Relaxed structures from a DFT study of an adlayer of C6H6 on Si-terminated C49-TiSi2(021) (axes a < c < b)

They can include metastable forms and reference structures, such as a clean host or a free molecule. Learned potentials proposed many of the starting structures, and made any amorphous part.

A slab (C12H12Si84Ti42), relaxed in rev-vdW-DF2 with the first 70 atoms held:
150
Lattice="14.5656 0 0 -6.4782 13.0456 0 0 0 27.5" pbc="T T F"
Si 7.088 1.365 6
Si 4.082 3.228 6
Si 1.076 5.092 6
Si -1.93 6.956 6
Si 9.629 8.819 6
Si 6.623 10.683 6
Si 3.616 12.547 6
Si 0.186 0.299 6.371
Si 11.745 2.163 6.371
Si 8.739 4.027 6.371
Si 5.732 5.89 6.371
Si 2.726 7.754 6.371
Si -0.28 9.618 6.371
Si -3.286 11.481 6.371
Ti 4.557 0.638 7.026
Ti 1.551 2.502 7.026
Ti -1.455 4.365 7.026
Ti 10.104 6.229 7.026
Ti 7.098 8.092 7.026
Ti 4.091 9.956 7.026
Ti 1.085 11.82 7.026
Ti 9.312 1.595 7.299
Ti 6.306 3.459 7.299
Ti 3.3 5.322 7.299
Ti 0.293 7.186 7.299
Ti -2.713 9.05 7.299
Ti 8.846 10.913 7.299
Ti 5.84 12.777 7.299
Si 2.124 0.07 7.954
Si -0.882 1.933 7.954
Si 10.677 3.797 7.954
Si 7.671 5.661 7.954
Si 4.665 7.524 7.954
Si 1.658 9.388 7.954
Si -1.348 11.252 7.954
Si 6.78 0.868 8.325
Si 3.774 2.732 8.325
Si 0.768 4.595 8.325
Si -2.238 6.459 8.325
Si 9.321 8.323 8.325
Si 6.315 10.186 8.325
Si 3.309 12.05 8.325
Si 10.971 0.914 9.162
Si 7.964 2.778 9.162
Si 4.958 4.641 9.162
Si 1.952 6.505 9.162
Si -1.054 8.369 9.162
Si -4.061 10.232 9.162
Si 7.499 12.096 9.162
Si 1.062 1.712 9.533
Si 12.621 3.576 9.533
Si 9.615 5.44 9.533
Si 6.608 7.303 9.533
Si 3.602 9.167 9.533
Si 0.596 11.031 9.533
Si -2.41 12.894 9.533
Ti 8.439 0.187 10.188
Ti 5.433 2.051 10.188
Ti 2.427 3.915 10.188
Ti -0.579 5.778 10.188
Ti -3.586 7.642 10.188
Ti 7.974 9.506 10.188
Ti 4.967 11.369 10.188
Ti 13.194 1.145 10.46
Ti 10.188 3.008 10.46
Ti 7.182 4.872 10.46
Ti 4.176 6.736 10.46
Ti 1.169 8.599 10.46
Ti -1.837 10.463 10.46
Ti -4.843 12.326 10.46
Si 2.996 1.476 11.139
Si -0.012 3.34 11.139
Si 11.55 5.202 11.138
Si 8.541 7.068 11.139
Si 5.537 8.929 11.139
Si 2.53 10.795 11.137
Si -0.477 12.658 11.139
Si 10.633 0.369 11.521
Si 7.627 2.233 11.523
Si 4.62 4.098 11.523
Si 1.614 5.962 11.523
Si -1.39 7.825 11.522
Si -4.398 9.687 11.523
Si 7.161 11.552 11.522
Si 0.257 0.416 12.325
Si 11.819 2.281 12.31
Si 8.81 4.143 12.324
Si 5.804 6.006 12.324
Si 2.799 7.872 12.316
Si -0.207 9.737 12.314
Si -3.214 11.597 12.324
Si 4.968 1.298 12.818
Si 1.959 3.164 12.811
Si -1.043 5.031 12.82
Si 10.514 6.89 12.808
Si 7.506 8.755 12.82
Si 4.504 10.613 12.807
Si 1.49 12.483 12.809
Ti 9.356 1.656 13.341
Ti 6.346 3.52 13.343
Ti 3.335 5.389 13.344
Ti 0.335 7.255 13.34
Ti -2.67 9.111 13.342
Ti 8.884 10.976 13.341
Ti 5.875 12.843 13.34
Ti 2.498 0.676 13.608
Ti -0.511 2.541 13.607
Ti 11.056 4.401 13.604
Ti 8.047 6.265 13.609
Ti 5.035 8.129 13.61
Ti 2.033 9.994 13.605
Ti -0.971 11.852 13.609
Si 3.373 12.152 14.347
Si 6.847 0.971 14.368
Si 3.837 2.84 14.365
Si 0.84 4.699 14.367
Si -2.181 6.572 14.364
Si 9.392 8.426 14.365
Si 6.375 10.295 14.368
Si 0.118 0.197 14.642
Si 11.684 2.069 14.634
Si 8.679 3.921 14.641
Si 5.668 5.786 14.641
Si 2.656 7.661 14.638
Si -0.333 9.514 14.637
Si -3.351 11.377 14.641
H -0.729 6.081 17.404
H 1.737 5.836 17.627
C -0.107 6.96 17.585
H -1.777 8.331 17.582
H 4.244 11.463 17.642
H 2.006 12.56 17.63
C 9.39 0.12 17.706
C 1.277 6.823 17.707
C -0.694 8.224 17.682
C 4.167 12.55 17.709
C 11.803 0.28 17.777
C 9.292 1.511 17.774
C 11.707 1.674 17.84
H 8.311 1.989 17.764
C 10.45 2.289 17.842
H 6.306 12.846 17.771
H 12.612 2.282 17.893
H 10.377 3.378 17.886
C 2.075 7.951 17.927
C 0.104 9.352 17.903
H 3.157 7.843 18.028
C 1.488 9.214 18.027
H -0.357 10.339 17.983
H 2.112 10.093 18.198

A slab (C12H12Si84Ti42), relaxed in rev-vdW-DF2 with the first 70 atoms held:
150
Lattice="14.5656 0 0 -6.4782 13.0456 0 0 0 27.5" pbc="T T F"
Si 7.088 1.365 6
Si 4.082 3.228 6
Si 1.076 5.092 6
Si -1.93 6.956 6
Si 9.629 8.819 6
Si 6.623 10.683 6
Si 3.616 12.547 6
Si 0.186 0.299 6.371
Si 11.745 2.163 6.371
Si 8.739 4.027 6.371
Si 5.732 5.89 6.371
Si 2.726 7.754 6.371
Si -0.28 9.618 6.371
Si -3.286 11.481 6.371
Ti 4.557 0.638 7.026
Ti 1.551 2.502 7.026
Ti -1.455 4.365 7.026
Ti 10.104 6.229 7.026
Ti 7.098 8.092 7.026
Ti 4.091 9.956 7.026
Ti 1.085 11.82 7.026
Ti 9.312 1.595 7.299
Ti 6.306 3.459 7.299
Ti 3.3 5.322 7.299
Ti 0.293 7.186 7.299
Ti -2.713 9.05 7.299
Ti 8.846 10.913 7.299
Ti 5.84 12.777 7.299
Si 2.124 0.07 7.954
Si -0.882 1.933 7.954
Si 10.677 3.797 7.954
Si 7.671 5.661 7.954
Si 4.665 7.524 7.954
Si 1.658 9.388 7.954
Si -1.348 11.252 7.954
Si 6.78 0.868 8.325
Si 3.774 2.732 8.325
Si 0.768 4.595 8.325
Si -2.238 6.459 8.325
Si 9.321 8.323 8.325
Si 6.315 10.186 8.325
Si 3.309 12.05 8.325
Si 10.971 0.914 9.162
Si 7.964 2.778 9.162
Si 4.958 4.641 9.162
Si 1.952 6.505 9.162
Si -1.054 8.369 9.162
Si -4.061 10.232 9.162
Si 7.499 12.096 9.162
Si 1.062 1.712 9.533
Si 12.621 3.576 9.533
Si 9.615 5.44 9.533
Si 6.608 7.303 9.533
Si 3.602 9.167 9.533
Si 0.596 11.031 9.533
Si -2.41 12.894 9.533
Ti 8.439 0.187 10.188
Ti 5.433 2.051 10.188
Ti 2.427 3.915 10.188
Ti -0.579 5.778 10.188
Ti -3.586 7.642 10.188
Ti 7.974 9.506 10.188
Ti 4.967 11.369 10.188
Ti 13.194 1.145 10.46
Ti 10.188 3.008 10.46
Ti 7.182 4.872 10.46
Ti 4.176 6.736 10.46
Ti 1.169 8.599 10.46
Ti -1.837 10.463 10.46
Ti -4.843 12.326 10.46
Si 2.996 1.476 11.139
Si -0.01 3.34 11.14
Si 11.549 5.203 11.14
Si 8.542 7.067 11.139
Si 5.537 8.93 11.14
Si 2.53 10.795 11.14
Si -0.477 12.659 11.14
Si 10.634 0.372 11.523
Si 7.627 2.236 11.522
Si 4.622 4.098 11.522
Si 1.616 5.961 11.523
Si -1.392 7.826 11.523
Si -4.397 9.69 11.522
Si 7.163 11.553 11.522
Si 0.26 0.42 12.312
Si 11.818 2.281 12.326
Si 8.813 4.147 12.312
Si 5.806 6.011 12.313
Si 2.799 7.871 12.324
Si -0.208 9.735 12.324
Si -3.211 11.601 12.313
Si 4.968 1.304 12.819
Si 1.965 3.164 12.817
Si -1.045 5.027 12.819
Si 10.514 6.894 12.816
Si 7.511 8.757 12.818
Si 4.504 10.619 12.815
Si 1.495 12.485 12.815
Ti 9.349 1.663 13.342
Ti 6.349 3.528 13.341
Ti 3.344 5.386 13.342
Ti 0.332 7.249 13.342
Ti -2.675 9.118 13.341
Ti 8.89 10.982 13.34
Ti 5.885 12.84 13.343
Ti 2.499 0.673 13.605
Ti -0.504 2.536 13.61
Ti 11.048 4.404 13.61
Ti 8.045 6.265 13.605
Ti 5.043 8.128 13.609
Ti 2.034 9.995 13.608
Ti -0.976 11.86 13.609
Si 6.847 0.978 14.368
Si 3.841 2.84 14.373
Si 0.838 4.699 14.367
Si -2.176 6.568 14.368
Si 9.391 8.43 14.37
Si 6.382 10.297 14.366
Si 3.376 12.16 14.365
Si 0.133 0.2 14.634
Si 11.681 2.06 14.643
Si 8.674 3.935 14.634
Si 5.677 5.79 14.634
Si 2.663 7.652 14.641
Si -0.344 9.516 14.641
Si -3.35 11.388 14.634
H 7.865 10.019 17.487
H 7.288 1.945 17.617
H 5.021 2.972 17.602
H -4.257 9.558 17.617
C 8.571 10.841 17.627
C 7.178 3.029 17.7
C 5.907 3.604 17.694
C -4.625 10.584 17.698
C 8.102 12.154 17.724
H 7.03 12.355 17.673
H 9.307 3.391 17.812
C 8.312 3.842 17.8
C 5.768 4.992 17.793
H 4.773 5.441 17.799
C 0.918 0.165 17.889
C 8.174 5.231 17.897
C 6.903 5.805 17.894
H -2.65 11.438 17.923
C -3.722 11.64 17.863
H 0.552 1.191 17.958
H 9.061 5.864 17.96
H 6.793 6.889 17.959
C -4.19 12.953 17.958
H 2.994 0.732 18.074

A slab (C12H12Si84Ti42), relaxed in rev-vdW-DF2 with the first 70 atoms held:
150
Lattice="14.5656 0 0 -6.4782 13.0456 0 0 0 27.5" pbc="T T F"
Si 7.088 1.365 6
Si 4.082 3.228 6
Si 1.076 5.092 6
Si -1.93 6.956 6
Si 9.629 8.819 6
Si 6.623 10.683 6
Si 3.616 12.547 6
Si 0.186 0.299 6.371
Si 11.745 2.163 6.371
Si 8.739 4.027 6.371
Si 5.732 5.89 6.371
Si 2.726 7.754 6.371
Si -0.28 9.618 6.371
Si -3.286 11.481 6.371
Ti 4.557 0.638 7.026
Ti 1.551 2.502 7.026
Ti -1.455 4.365 7.026
Ti 10.104 6.229 7.026
Ti 7.098 8.092 7.026
Ti 4.091 9.956 7.026
Ti 1.085 11.82 7.026
Ti 9.312 1.595 7.299
Ti 6.306 3.459 7.299
Ti 3.3 5.322 7.299
Ti 0.293 7.186 7.299
Ti -2.713 9.05 7.299
Ti 8.846 10.913 7.299
Ti 5.84 12.777 7.299
Si 2.124 0.07 7.954
Si -0.882 1.933 7.954
Si 10.677 3.797 7.954
Si 7.671 5.661 7.954
Si 4.665 7.524 7.954
Si 1.658 9.388 7.954
Si -1.348 11.252 7.954
Si 6.78 0.868 8.325
Si 3.774 2.732 8.325
Si 0.768 4.595 8.325
Si -2.238 6.459 8.325
Si 9.321 8.323 8.325
Si 6.315 10.186 8.325
Si 3.309 12.05 8.325
Si 10.971 0.914 9.162
Si 7.964 2.778 9.162
Si 4.958 4.641 9.162
Si 1.952 6.505 9.162
Si -1.054 8.369 9.162
Si -4.061 10.232 9.162
Si 7.499 12.096 9.162
Si 1.062 1.712 9.533
Si 12.621 3.576 9.533
Si 9.615 5.44 9.533
Si 6.608 7.303 9.533
Si 3.602 9.167 9.533
Si 0.596 11.031 9.533
Si -2.41 12.894 9.533
Ti 8.439 0.187 10.188
Ti 5.433 2.051 10.188
Ti 2.427 3.915 10.188
Ti -0.579 5.778 10.188
Ti -3.586 7.642 10.188
Ti 7.974 9.506 10.188
Ti 4.967 11.369 10.188
Ti 13.194 1.145 10.46
Ti 10.188 3.008 10.46
Ti 7.182 4.872 10.46
Ti 4.176 6.736 10.46
Ti 1.169 8.599 10.46
Ti -1.837 10.463 10.46
Ti -4.843 12.326 10.46
Si 2.995 1.477 11.139
Si -0.01 3.338 11.139
Si 11.549 5.204 11.137
Si 8.541 7.067 11.139
Si 5.537 8.93 11.139
Si 2.529 10.795 11.139
Si -0.475 12.657 11.139
Si 10.633 0.371 11.522
Si 7.628 2.233 11.523
Si 4.621 4.096 11.523
Si 1.614 5.961 11.522
Si -1.392 7.824 11.521
Si -4.397 9.688 11.522
Si 7.16 11.552 11.523
Si 0.257 0.415 12.325
Si 11.819 2.281 12.315
Si 8.812 4.146 12.314
Si 5.804 6.006 12.325
Si 2.798 7.871 12.324
Si -0.206 9.737 12.309
Si -3.214 11.598 12.324
Si 4.967 1.299 12.81
Si 1.96 3.164 12.818
Si -1.041 5.022 12.808
Si 10.508 6.892 12.808
Si 7.508 8.753 12.818
Si 4.5 10.619 12.811
Si 1.498 12.486 12.82
Ti 9.355 1.664 13.34
Ti 6.35 3.52 13.343
Ti 3.337 5.385 13.342
Ti 0.328 7.253 13.341
Ti -2.669 9.111 13.341
Ti 8.886 10.975 13.342
Ti 5.876 12.844 13.343
Ti 2.5 0.675 13.609
Ti -0.511 2.538 13.609
Ti 11.053 4.403 13.605
Ti 8.047 6.261 13.609
Ti 5.039 8.131 13.609
Ti 2.03 9.997 13.606
Ti -0.969 11.855 13.604
Si -2.175 6.562 14.346
Si 6.84 0.981 14.365
Si 3.844 2.836 14.366
Si 0.83 4.702 14.368
Si 9.388 8.426 14.368
Si 6.377 10.296 14.366
Si 3.381 12.155 14.367
Si 0.122 0.196 14.641
Si 11.676 2.07 14.638
Si 8.686 3.923 14.636
Si 5.668 5.787 14.641
Si 2.659 7.653 14.641
Si -0.339 9.524 14.632
Si -3.347 11.377 14.64
H 8.123 0.643 17.461
H 10.539 0.067 17.604
C 8.864 1.43 17.613
H -3.292 6.734 17.649
C 10.22 1.107 17.691
C 8.457 2.763 17.718
H 7.396 3.014 17.657
H -0.996 5.763 17.663
C -1.134 6.846 17.715
C -2.422 7.39 17.708
H -3.604 9.196 17.736
H 0.985 7.262 17.763
C -0.021 7.686 17.766
C -2.598 8.774 17.752
C -0.196 9.073 17.807
C -1.484 9.617 17.802
H 0.675 9.732 17.843
H -1.619 10.7 17.828
H 12.231 1.863 17.941
C 11.171 2.118 17.873
C 9.408 3.773 17.903
C 10.764 3.45 17.98
H 9.087 4.813 17.986
H 11.507 4.237 18.118

A slab (C18H18Si84Ti42), relaxed in rev-vdW-DF2 with the first 70 atoms held:
162
Lattice="14.5656 0 0 -6.4782 13.0456 0 0 0 27.5" pbc="T T F"
Si 7.088 1.365 6
Si 4.082 3.228 6
Si 1.076 5.092 6
Si -1.93 6.956 6
Si 9.629 8.819 6
Si 6.623 10.683 6
Si 3.616 12.547 6
Si 0.186 0.299 6.371
Si 11.745 2.163 6.371
Si 8.739 4.027 6.371
Si 5.732 5.89 6.371
Si 2.726 7.754 6.371
Si -0.28 9.618 6.371
Si -3.286 11.481 6.371
Ti 4.557 0.638 7.026
Ti 1.551 2.502 7.026
Ti -1.455 4.365 7.026
Ti 10.104 6.229 7.026
Ti 7.098 8.092 7.026
Ti 4.091 9.956 7.026
Ti 1.085 11.82 7.026
Ti 9.312 1.595 7.299
Ti 6.306 3.459 7.299
Ti 3.3 5.322 7.299
Ti 0.293 7.186 7.299
Ti -2.713 9.05 7.299
Ti 8.846 10.913 7.299
Ti 5.84 12.777 7.299
Si 2.124 0.07 7.954
Si -0.882 1.933 7.954
Si 10.677 3.797 7.954
Si 7.671 5.661 7.954
Si 4.665 7.524 7.954
Si 1.658 9.388 7.954
Si -1.348 11.252 7.954
Si 6.78 0.868 8.325
Si 3.774 2.732 8.325
Si 0.768 4.595 8.325
Si -2.238 6.459 8.325
Si 9.321 8.323 8.325
Si 6.315 10.186 8.325
Si 3.309 12.05 8.325
Si 10.971 0.914 9.162
Si 7.964 2.778 9.162
Si 4.958 4.641 9.162
Si 1.952 6.505 9.162
Si -1.054 8.369 9.162
Si -4.061 10.232 9.162
Si 7.499 12.096 9.162
Si 1.062 1.712 9.533
Si 12.621 3.576 9.533
Si 9.615 5.44 9.533
Si 6.608 7.303 9.533
Si 3.602 9.167 9.533
Si 0.596 11.031 9.533
Si -2.41 12.894 9.533
Ti 8.439 0.187 10.188
Ti 5.433 2.051 10.188
Ti 2.427 3.915 10.188
Ti -0.579 5.778 10.188
Ti -3.586 7.642 10.188
Ti 7.974 9.506 10.188
Ti 4.967 11.369 10.188
Ti 13.194 1.145 10.46
Ti 10.188 3.008 10.46
Ti 7.182 4.872 10.46
Ti 4.176 6.736 10.46
Ti 1.169 8.599 10.46
Ti -1.837 10.463 10.46
Ti -4.843 12.326 10.46
Si 2.996 1.475 11.141
Si -0.011 3.34 11.139
Si 11.548 5.203 11.141
Si 8.544 7.066 11.138
Si 5.535 8.931 11.14
Si 2.531 10.793 11.139
Si -0.478 12.659 11.138
Si 10.633 0.371 11.522
Si 7.627 2.235 11.522
Si 4.622 4.098 11.522
Si 1.615 5.963 11.524
Si -1.392 7.826 11.523
Si -4.396 9.689 11.522
Si 7.162 11.552 11.522
Si 0.26 0.416 12.32
Si 11.816 2.282 12.32
Si 8.813 4.145 12.317
Si 5.805 6.009 12.319
Si 2.8 7.873 12.326
Si -0.206 9.737 12.317
Si -3.213 11.602 12.314
Si 4.969 1.302 12.823
Si 1.962 3.164 12.816
Si -1.046 5.029 12.818
Si 10.515 6.894 12.822
Si 7.51 8.754 12.807
Si 4.503 10.62 12.823
Si 1.494 12.482 12.807
Ti 9.351 1.661 13.342
Ti 6.348 3.526 13.339
Ti 3.343 5.385 13.344
Ti 0.331 7.254 13.344
Ti -2.671 9.119 13.341
Ti 8.889 10.979 13.341
Ti 5.881 12.843 13.335
Ti 2.498 0.673 13.612
Ti -0.508 2.538 13.605
Ti 11.05 4.4 13.613
Ti 8.047 6.266 13.605
Ti 5.044 8.129 13.611
Ti 2.033 9.996 13.611
Ti -0.974 11.857 13.606
Si 6.858 0.969 14.365
Si 3.837 2.841 14.368
Si 0.834 4.7 14.369
Si -2.17 6.565 14.371
Si 9.379 8.437 14.367
Si 6.396 10.291 14.362
Si 3.366 12.169 14.362
Si 0.113 0.199 14.642
Si 11.687 2.054 14.642
Si 8.669 3.928 14.639
Si 5.677 5.785 14.64
Si 2.664 7.651 14.643
Si -0.347 9.523 14.638
Si -3.343 11.381 14.636
H 5.54 1.788 17.462
H -3.763 7.915 17.455
H 4.689 10.925 17.547
H 8.024 1.786 17.607
C 6.079 2.725 17.623
C -3.161 8.812 17.621
H -4.863 10.141 17.599
C 11.093 0.03 17.738
H 10.003 0.071 17.68
C 7.473 2.725 17.701
H 4.284 3.925 17.663
C 5.374 3.925 17.73
H -1.292 7.733 17.672
C -1.774 8.711 17.739
C -3.778 10.062 17.699
H 7.168 10.822 17.681
C 5.267 11.843 17.668
C 6.66 11.787 17.738
C 11.835 1.208 17.869
C 13.229 1.153 17.934
H 11.324 2.172 17.932
C 8.164 3.928 17.881
H 9.254 3.929 17.945
C 6.064 5.128 17.911
C -1.002 9.861 17.932
C -3.006 11.213 17.892
H -6.073 12.921 17.933
C 7.403 12.965 17.869
H -0.757 2.074 18.024
C 7.459 5.13 17.987
H 5.512 6.066 17.998
H 0.083 9.781 18.024
C -1.618 11.112 18.009
H -3.487 12.192 17.951
H 7.998 6.071 18.116
H -1.013 12.011 18.148

A slab (C18H18Si84Ti42), relaxed in rev-vdW-DF2 with the first 70 atoms held:
162
Lattice="14.5656 0 0 -6.4782 13.0456 0 0 0 27.5" pbc="T T F"
Si 7.088 1.365 6
Si 4.082 3.228 6
Si 1.076 5.092 6
Si -1.93 6.956 6
Si 9.629 8.819 6
Si 6.623 10.683 6
Si 3.616 12.547 6
Si 0.186 0.299 6.371
Si 11.745 2.163 6.371
Si 8.739 4.027 6.371
Si 5.732 5.89 6.371
Si 2.726 7.754 6.371
Si -0.28 9.618 6.371
Si -3.286 11.481 6.371
Ti 4.557 0.638 7.026
Ti 1.551 2.502 7.026
Ti -1.455 4.365 7.026
Ti 10.104 6.229 7.026
Ti 7.098 8.092 7.026
Ti 4.091 9.956 7.026
Ti 1.085 11.82 7.026
Ti 9.312 1.595 7.299
Ti 6.306 3.459 7.299
Ti 3.3 5.322 7.299
Ti 0.293 7.186 7.299
Ti -2.713 9.05 7.299
Ti 8.846 10.913 7.299
Ti 5.84 12.777 7.299
Si 2.124 0.07 7.954
Si -0.882 1.933 7.954
Si 10.677 3.797 7.954
Si 7.671 5.661 7.954
Si 4.665 7.524 7.954
Si 1.658 9.388 7.954
Si -1.348 11.252 7.954
Si 6.78 0.868 8.325
Si 3.774 2.732 8.325
Si 0.768 4.595 8.325
Si -2.238 6.459 8.325
Si 9.321 8.323 8.325
Si 6.315 10.186 8.325
Si 3.309 12.05 8.325
Si 10.971 0.914 9.162
Si 7.964 2.778 9.162
Si 4.958 4.641 9.162
Si 1.952 6.505 9.162
Si -1.054 8.369 9.162
Si -4.061 10.232 9.162
Si 7.499 12.096 9.162
Si 1.062 1.712 9.533
Si 12.621 3.576 9.533
Si 9.615 5.44 9.533
Si 6.608 7.303 9.533
Si 3.602 9.167 9.533
Si 0.596 11.031 9.533
Si -2.41 12.894 9.533
Ti 8.439 0.187 10.188
Ti 5.433 2.051 10.188
Ti 2.427 3.915 10.188
Ti -0.579 5.778 10.188
Ti -3.586 7.642 10.188
Ti 7.974 9.506 10.188
Ti 4.967 11.369 10.188
Ti 13.194 1.145 10.46
Ti 10.188 3.008 10.46
Ti 7.182 4.872 10.46
Ti 4.176 6.736 10.46
Ti 1.169 8.599 10.46
Ti -1.837 10.463 10.46
Ti -4.843 12.326 10.46
Si 2.997 1.477 11.137
Si -0.014 3.34 11.138
Si 11.552 5.201 11.139
Si 8.541 7.067 11.138
Si 5.537 8.929 11.14
Si 2.53 10.794 11.14
Si -0.475 12.656 11.139
Si 10.633 0.369 11.521
Si 7.627 2.234 11.522
Si 4.62 4.097 11.521
Si 1.615 5.963 11.521
Si -1.392 7.825 11.522
Si -4.399 9.69 11.522
Si 7.162 11.553 11.523
Si 0.258 0.417 12.323
Si 11.816 2.28 12.314
Si 8.811 4.144 12.322
Si 5.806 6.01 12.312
Si 2.799 7.871 12.326
Si -0.207 9.734 12.325
Si -3.213 11.6 12.316
Si 4.973 1.294 12.809
Si 1.952 3.166 12.805
Si -1.042 5.028 12.826
Si 10.515 6.888 12.803
Si 7.51 8.757 12.821
Si 4.503 10.62 12.813
Si 1.496 12.483 12.819
Ti 9.352 1.661 13.34
Ti 6.342 3.525 13.34
Ti 3.342 5.383 13.341
Ti 0.334 7.25 13.342
Ti -2.677 9.116 13.34
Ti 8.89 10.98 13.342
Ti 5.882 12.843 13.342
Ti 2.501 0.677 13.605
Ti -0.511 2.536 13.607
Ti 11.052 4.399 13.607
Ti 8.046 6.268 13.608
Ti 5.043 8.129 13.608
Ti 2.036 9.995 13.61
Ti -0.976 11.856 13.609
Si 3.837 2.838 14.338
Si 6.847 0.974 14.369
Si 0.84 4.697 14.373
Si -2.18 6.576 14.362
Si 9.402 8.421 14.36
Si 6.377 10.299 14.367
Si 3.381 12.159 14.37
Si 0.129 0.195 14.645
Si 11.68 2.069 14.634
Si 8.675 3.925 14.638
Si 5.674 5.795 14.633
Si 2.663 7.649 14.644
Si -0.344 9.513 14.643
Si -3.354 11.389 14.639
H 8.129 9.311 17.352
H -3.955 9.183 17.482
H 4.659 1.599 17.579
H -0.504 2.627 17.611
H 2.561 2.944 17.644
H -1.238 4.998 17.561
C 8.71 10.205 17.586
C 4.708 2.686 17.678
H 6.865 2.728 17.699
C 13.001 2.87 17.72
C 5.949 3.322 17.739
C 3.532 3.441 17.712
C -1.975 4.202 17.691
C -4.462 10.135 17.657
H 6.973 11.475 17.74
C 12.055 1.849 17.847
C 11.234 4.518 17.799
C 6.015 4.714 17.832
C 3.596 4.832 17.804
H 2.677 5.422 17.818
H 10.912 5.561 17.764
C 8.062 11.423 17.801
H 12.37 0.803 17.856
C 10.289 3.499 17.94
H 6.984 5.217 17.872
C 4.838 5.47 17.863
H 4.891 6.558 17.931
C -3.716 11.284 17.94
C 10.697 2.164 17.958
H 9.23 3.749 18.034
H -2.627 11.227 17.997
H 9.958 1.365 18.053
C -5.758 12.57 18.091
C -4.366 12.501 18.16
H 0.213 0.473 18.275
H 2.693 0.351 18.388

A slab (C18H18Si84Ti42), relaxed in rev-vdW-DF2 with the first 70 atoms held:
162
Lattice="14.5656 0 0 -6.4782 13.0456 0 0 0 27.5" pbc="T T F"
Si 7.088 1.365 6
Si 4.082 3.228 6
Si 1.076 5.092 6
Si -1.93 6.956 6
Si 9.629 8.819 6
Si 6.623 10.683 6
Si 3.616 12.547 6
Si 0.186 0.299 6.371
Si 11.745 2.163 6.371
Si 8.739 4.027 6.371
Si 5.732 5.89 6.371
Si 2.726 7.754 6.371
Si -0.28 9.618 6.371
Si -3.286 11.481 6.371
Ti 4.557 0.638 7.026
Ti 1.551 2.502 7.026
Ti -1.455 4.365 7.026
Ti 10.104 6.229 7.026
Ti 7.098 8.092 7.026
Ti 4.091 9.956 7.026
Ti 1.085 11.82 7.026
Ti 9.312 1.595 7.299
Ti 6.306 3.459 7.299
Ti 3.3 5.322 7.299
Ti 0.293 7.186 7.299
Ti -2.713 9.05 7.299
Ti 8.846 10.913 7.299
Ti 5.84 12.777 7.299
Si 2.124 0.07 7.954
Si -0.882 1.933 7.954
Si 10.677 3.797 7.954
Si 7.671 5.661 7.954
Si 4.665 7.524 7.954
Si 1.658 9.388 7.954
Si -1.348 11.252 7.954
Si 6.78 0.868 8.325
Si 3.774 2.732 8.325
Si 0.768 4.595 8.325
Si -2.238 6.459 8.325
Si 9.321 8.323 8.325
Si 6.315 10.186 8.325
Si 3.309 12.05 8.325
Si 10.971 0.914 9.162
Si 7.964 2.778 9.162
Si 4.958 4.641 9.162
Si 1.952 6.505 9.162
Si -1.054 8.369 9.162
Si -4.061 10.232 9.162
Si 7.499 12.096 9.162
Si 1.062 1.712 9.533
Si 12.621 3.576 9.533
Si 9.615 5.44 9.533
Si 6.608 7.303 9.533
Si 3.602 9.167 9.533
Si 0.596 11.031 9.533
Si -2.41 12.894 9.533
Ti 8.439 0.187 10.188
Ti 5.433 2.051 10.188
Ti 2.427 3.915 10.188
Ti -0.579 5.778 10.188
Ti -3.586 7.642 10.188
Ti 7.974 9.506 10.188
Ti 4.967 11.369 10.188
Ti 13.194 1.145 10.46
Ti 10.188 3.008 10.46
Ti 7.182 4.872 10.46
Ti 4.176 6.736 10.46
Ti 1.169 8.599 10.46
Ti -1.837 10.463 10.46
Ti -4.843 12.326 10.46
Si 2.996 1.475 11.14
Si -0.011 3.34 11.139
Si 11.548 5.202 11.142
Si 8.544 7.065 11.139
Si 5.535 8.931 11.14
Si 2.531 10.793 11.139
Si -0.478 12.659 11.138
Si 10.635 0.371 11.521
Si 7.628 2.233 11.521
Si 4.621 4.098 11.522
Si 1.615 5.963 11.523
Si -1.392 7.826 11.523
Si -4.396 9.69 11.523
Si 7.163 11.553 11.522
Si 0.26 0.417 12.318
Si 11.817 2.283 12.319
Si 8.813 4.143 12.319
Si 5.804 6.009 12.321
Si 2.8 7.872 12.326
Si -0.205 9.737 12.315
Si -3.212 11.603 12.314
Si 4.967 1.302 12.822
Si 1.961 3.164 12.815
Si -1.045 5.029 12.819
Si 10.516 6.893 12.821
Si 7.511 8.755 12.81
Si 4.502 10.621 12.823
Si 1.497 12.48 12.805
Ti 9.353 1.659 13.34
Ti 6.347 3.524 13.335
Ti 3.342 5.385 13.343
Ti 0.331 7.254 13.344
Ti -2.67 9.119 13.341
Ti 8.889 10.98 13.342
Ti 5.882 12.844 13.338
Ti 2.497 0.674 13.612
Ti -0.508 2.538 13.605
Ti 11.049 4.401 13.613
Ti 8.048 6.266 13.605
Ti 5.044 8.13 13.611
Ti 2.033 9.995 13.61
Ti -0.973 11.858 13.607
Si 6.861 0.971 14.358
Si 3.836 2.843 14.366
Si 0.834 4.7 14.371
Si -2.169 6.566 14.372
Si 9.382 8.436 14.368
Si 6.393 10.293 14.363
Si 3.365 12.168 14.366
Si 0.115 0.202 14.641
Si 11.686 2.056 14.64
Si 8.666 3.925 14.642
Si 5.677 5.781 14.641
Si 2.664 7.65 14.643
Si -0.344 9.527 14.636
Si -3.34 11.384 14.636
H -3.698 8.22 17.441
H 5.163 1.479 17.513
H 4.624 11.373 17.544
H 7.626 1.135 17.613
H -1.249 7.825 17.619
C -3.022 9.057 17.625
H 10.284 0.668 17.714
C 7.211 2.143 17.7
C 5.829 2.334 17.651
H 4.216 3.768 17.712
C -1.647 8.837 17.721
C -3.53 10.352 17.747
H -4.607 10.522 17.671
H 7.062 10.896 17.65
C 6.705 11.926 17.726
C 5.336 12.192 17.67
C 11.356 0.463 17.761
C 8.063 3.242 17.841
C 5.297 3.621 17.755
C 12.268 1.515 17.904
H 9.145 3.094 17.882
C 7.532 4.531 17.943
C 6.149 4.72 17.902
C -0.78 9.912 17.94
H -5.877 12.77 17.913
C 7.617 12.977 17.864
C 13.638 1.249 17.953
H -0.215 2.07 18.049
H 11.911 2.545 17.978
H 8.198 5.389 18.045
H 5.733 5.726 17.99
H 0.296 9.739 18.015
C -2.663 11.428 17.968
C -1.288 11.208 18.064
H -3.061 12.441 18.06
H -0.609 12.047 18.23
